Relaxed crystal structures

La3TiO6 (Cmc21), relaxed in r2SCAN+U:
{"group": "Cmc2_1", "cell": {"a": 9.491, "b": 11.822, "c": 5.757}, "sites": [["La", "4a", 0, 0.1045, 0], ["La", "8b", 0.1947, 0.3925, 0.0385], ["Ti", "4a", 0, 0.308, 0.5735], ["O", "4a", 0, 0.2818, 0.2435], ["O", "4a", 0, 0.4488, 0.7486], ["O", "8b", 0.1579, 0.2435, 0.7395], ["O", "8b", 0.1586, 0.0115, 0.2719]]}

LaTi3O6 (Cc), relaxed in r2SCAN+U:
{"group": "Cc", "cell": {"a": 14.319, "b": 10.132, "c": 9.993, "beta": 134.19}, "sites": [["La", "4a", 0, 0.01, 0], ["La", "4a", 0.0516, 0.4595, 0.0717], ["Ti", "4a", 0.025, 0.2513, 0.306], ["Ti", "4a", 0.0455, 0.2489, 0.7653], ["Ti", "4a", 0.2587, 0.4656, 0.0104], ["Ti", "4a", 0.268, 0.2068, 0.7784], ["Ti", "4a", 0.2693, 0.23, 0.2949], ["Ti", "4a", 0.2918, 0.0033, 0.042], ["O", "4a", 0.0904, 0.2079, 0.1887], ["O", "4a", 0.1071, 0.4245, 0.4076], ["O", "4a", 0.1522, 0.1018, 0.8002], ["O", "4a", 0.1629, 0.3168, 0.0267], ["O", "4a", 0.1695, 0.1258, 0.5377], ["O", "4a", 0.1793, 0.3569, 0.7849], ["O", "4a", 0.3017, 0.4052, 0.3931], ["O", "4a", 0.3402, 0.0917, 0.2536], ["O", "4a", 0.3809, 0.1408, 0.5547], ["O", "4a", 0.4009, 0.3192, 0.8058], ["O", "4a", 0.4095, 0.1404, 0.0436], ["O", "4a", 0.4306, 0.4017, 0.2112]]}

Ti2O3 (P21), relaxed in r2SCAN+U:
{"group": "P2_1", "cell": {"a": 7.022, "b": 6.895, "c": 9.237, "beta": 90.73}, "sites": [["Ti", "2a", 0.0044, 0, 0.2448], ["Ti", "2a", 0.0089, 0.478, 0.2435], ["Ti", "2a", 0.2398, 0.2247, 0.507], ["Ti", "2a", 0.2486, 0.7375, 0.0258], ["Ti", "2a", 0.2516, 0.7345, 0.5212], ["Ti", "2a", 0.2906, 0.2345, 0.9812], ["Ti", "2a", 0.4816, 0.4698, 0.2566], ["Ti", "2a", 0.4837, 0.0067, 0.2589], ["O", "2a", 0.0042, 0.2493, 0.4084], ["O", "2a", 0.0343, 0.2365, 0.8432], ["O", "2a", 0.0679, 0.7349, 0.8603], ["O", "2a", 0.2415, 0.471, 0.093], ["O", "2a", 0.2427, 0.9535, 0.3734], ["O", "2a", 0.2461, 0.0015, 0.097], ["O", "2a", 0.2469, 0.5325, 0.3648], ["O", "2a", 0.2602, 0.4602, 0.6542], ["O", "2a", 0.2639, 0.0137, 0.6596], ["O", "2a", 0.4652, 0.7368, 0.8753], ["O", "2a", 0.4832, 0.2381, 0.8374], ["O", "2a", 0.488, 0.2377, 0.4133]]}

La3TiO6 (P-1), relaxed in r2SCAN+U:
{"group": "P-1", "cell": {"a": 6.83, "b": 6.891, "c": 6.912, "alpha": 93.67, "beta": 93.61, "gamma": 92.86}, "sites": [["La", "2i", 0.064, 0.5775, 0.7596], ["La", "2i", 0.2422, 0.9337, 0.4281], ["La", "2i", 0.4261, 0.2438, 0.9321], ["Ti", "1a", 0, 0, 0], ["Ti", "1h", 0.5, 0.5, 0.5], ["O", "2i", 0.0443, 0.9178, 0.7061], ["O", "2i", 0.0834, 0.2934, 0.9524], ["O", "2i", 0.2127, 0.5698, 0.439], ["O", "2i", 0.2849, 0.9609, 0.0827], ["O", "2i", 0.4219, 0.5629, 0.7994], ["O", "2i", 0.4371, 0.2023, 0.5765]]}

LaTi15O24 (R-3), relaxed in r2SCAN+U:
{"group": "R-3", "cell": {"a": 13.733, "c": 8.349}, "sites": [["La", "3a", 0, 0, 0], ["Ti", "9e", 0.5, 0, 0], ["Ti", "18f", 0.7613, -0.0001, 0.9641], ["Ti", "18f", 0.9233, 0.1026, 0.3609], ["O", "18f", 0.8922, 0.0726, 0.1213], ["O", "18f", 0.1741, 0.6042, 0.0505], ["O", "18f", 0.5175, 0.9923, 0.7657], ["O", "18f", 0.3948, 0.3318, 0.065]]}

LaTi7O12 (Pca21), relaxed in r2SCAN+U:
{"group": "Pca2_1", "cell": {"a": 9.736, "b": 9.847, "c": 9.817}, "sites": [["La", "4a", 0.0171, 0.2363, 0], ["Ti", "4a", 0.005, 0.509, 0.27], ["Ti", "4a", 0.0076, 0.0039, 0.2678], ["Ti", "4a", 0.0117, 0.2484, 0.5276], ["Ti", "4a", 0.2356, 0.7494, 0.7799], ["Ti", "4a", 0.2393, 0.5124, 0.021], ["Ti", "4a", 0.2414, 0.2606, 0.2662], ["Ti", "4a", 0.2461, 0.9913, 0.527], ["O", "4a", 0.0665, 0.938, 0.9567], ["O", "4a", 0.0673, 0.6697, 0.8402], ["O", "4a", 0.0747, 0.1722, 0.7266], ["O", "4a", 0.0874, 0.4255, 0.5938], ["O", "4a", 0.1358, 0.6071, 0.375], ["O", "4a", 0.1374, 0.3896, 0.1578], ["O", "4a", 0.1407, 0.8935, 0.658], ["O", "4a", 0.142, 0.1052, 0.1701], ["O", "4a", 0.1525, 0.4049, 0.8758], ["O", "4a", 0.1546, 0.8905, 0.3721], ["O", "4a", 0.183, 0.6801, 0.1042], ["O", "4a", 0.2042, 0.1772, 0.4477]]}

LaTi7O12 (P1), relaxed in r2SCAN+U:
{"group": "P1", "cell": {"a": 6.54, "b": 6.574, "c": 6.621, "alpha": 109.53, "beta": 109.39, "gamma": 109.09}, "sites": [["La", "1a", 0, 0, 0], ["Ti", "1a", 0.022, 0.0256, 0.5163], ["Ti", "1a", 0.4769, 0.5071, 0.5123], ["Ti", "1a", 0.4912, 0.0058, 0.9676], ["Ti", "1a", 0.5001, 0.5858, 0.0809], ["Ti", "1a", 0.573, 0.0765, 0.4833], ["Ti", "1a", 0.9102, 0.5006, 0.4167], ["Ti", "1a", 0.9983, 0.5028, 0.9954], ["O", "1a", 0.1425, 0.8598, 0.6937], ["O", "1a", 0.1445, 0.4631, 0.2879], ["O", "1a", 0.1498, 0.3066, 0.8475], ["O", "1a", 0.29, 0.1601, 0.4455], ["O", "1a", 0.3197, 0.8141, 0.1114], ["O", "1a", 0.5063, 0.3252, 0.202], ["O", "1a", 0.5384, 0.7044, 0.8343], ["O", "1a", 0.676, 0.8106, 0.4777], ["O", "1a", 0.6886, 0.1591, 0.8453], ["O", "1a", 0.7994, 0.123, 0.3041], ["O", "1a", 0.8002, 0.48, 0.6786], ["O", "1a", 0.8735, 0.6866, 0.1988]]}

LaTi7O12 (Cc), relaxed in r2SCAN+U:
{"group": "Cc", "cell": {"a": 13.717, "b": 9.848, "c": 9.711, "beta": 134.26}, "sites": [["La", "4a", 0, 0.0115, 0], ["Ti", "4a", 0.005, 0.2833, 0.2505], ["Ti", "4a", 0.007, 0.2277, 0.7461], ["Ti", "4a", 0.0065, 0.4995, 0.9985], ["Ti", "4a", 0.2288, 0.248, 0.239], ["Ti", "4a", 0.2439, 0.4847, 0.0155], ["Ti", "4a", 0.2668, 0.0131, 0.9804], ["Ti", "4a", 0.2834, 0.2483, 0.7598], ["O", "4a", 0.097, 0.3753, 0.949], ["O", "4a", 0.1308, 0.1317, 0.2985], ["O", "4a", 0.1343, 0.3632, 0.5278], ["O", "4a", 0.14, 0.1587, 0.7397], ["O", "4a", 0.15, 0.3997, 0.2706], ["O", "4a", 0.1663, 0.1155, 0.0277], ["O", "4a", 0.3395, 0.3826, 0.9591], ["O", "4a", 0.364, 0.0984, 0.7269], ["O", "4a", 0.3674, 0.3351, 0.2421], ["O", "4a", 0.384, 0.1419, 0.4711], ["O", "4a", 0.395, 0.3678, 0.711], ["O", "4a", 0.4141, 0.1238, 0.045]]}

La5Ti3O12 (P21/c), relaxed in r2SCAN+U:
{"group": "P2_1/n", "cell": {"a": 8.203, "b": 8.168, "c": 8.282, "beta": 91.55}, "sites": [["La", "2a", 0, 0, 0], ["La", "4e", 0.7929, 0.2582, 0.7263], ["La", "4e", 0.2735, 0.234, 0.7198], ["Ti", "2d", 0, 0, 0.5], ["Ti", "2c", 0, 0.5, 0], ["Ti", "2b", 0.5, 0, 0], ["O", "4e", 0.4269, 0.2488, 0.9652], ["O", "4e", 0.0396, 0.2722, 0.0752], ["O", "4e", 0.0491, 0.0516, 0.729], ["O", "4e", 0.7264, 0.0569, 0.9412], ["O", "4e", 0.5571, 0.0621, 0.2499], ["O", "4e", 0.2517, 0.0557, 0.4516]]}
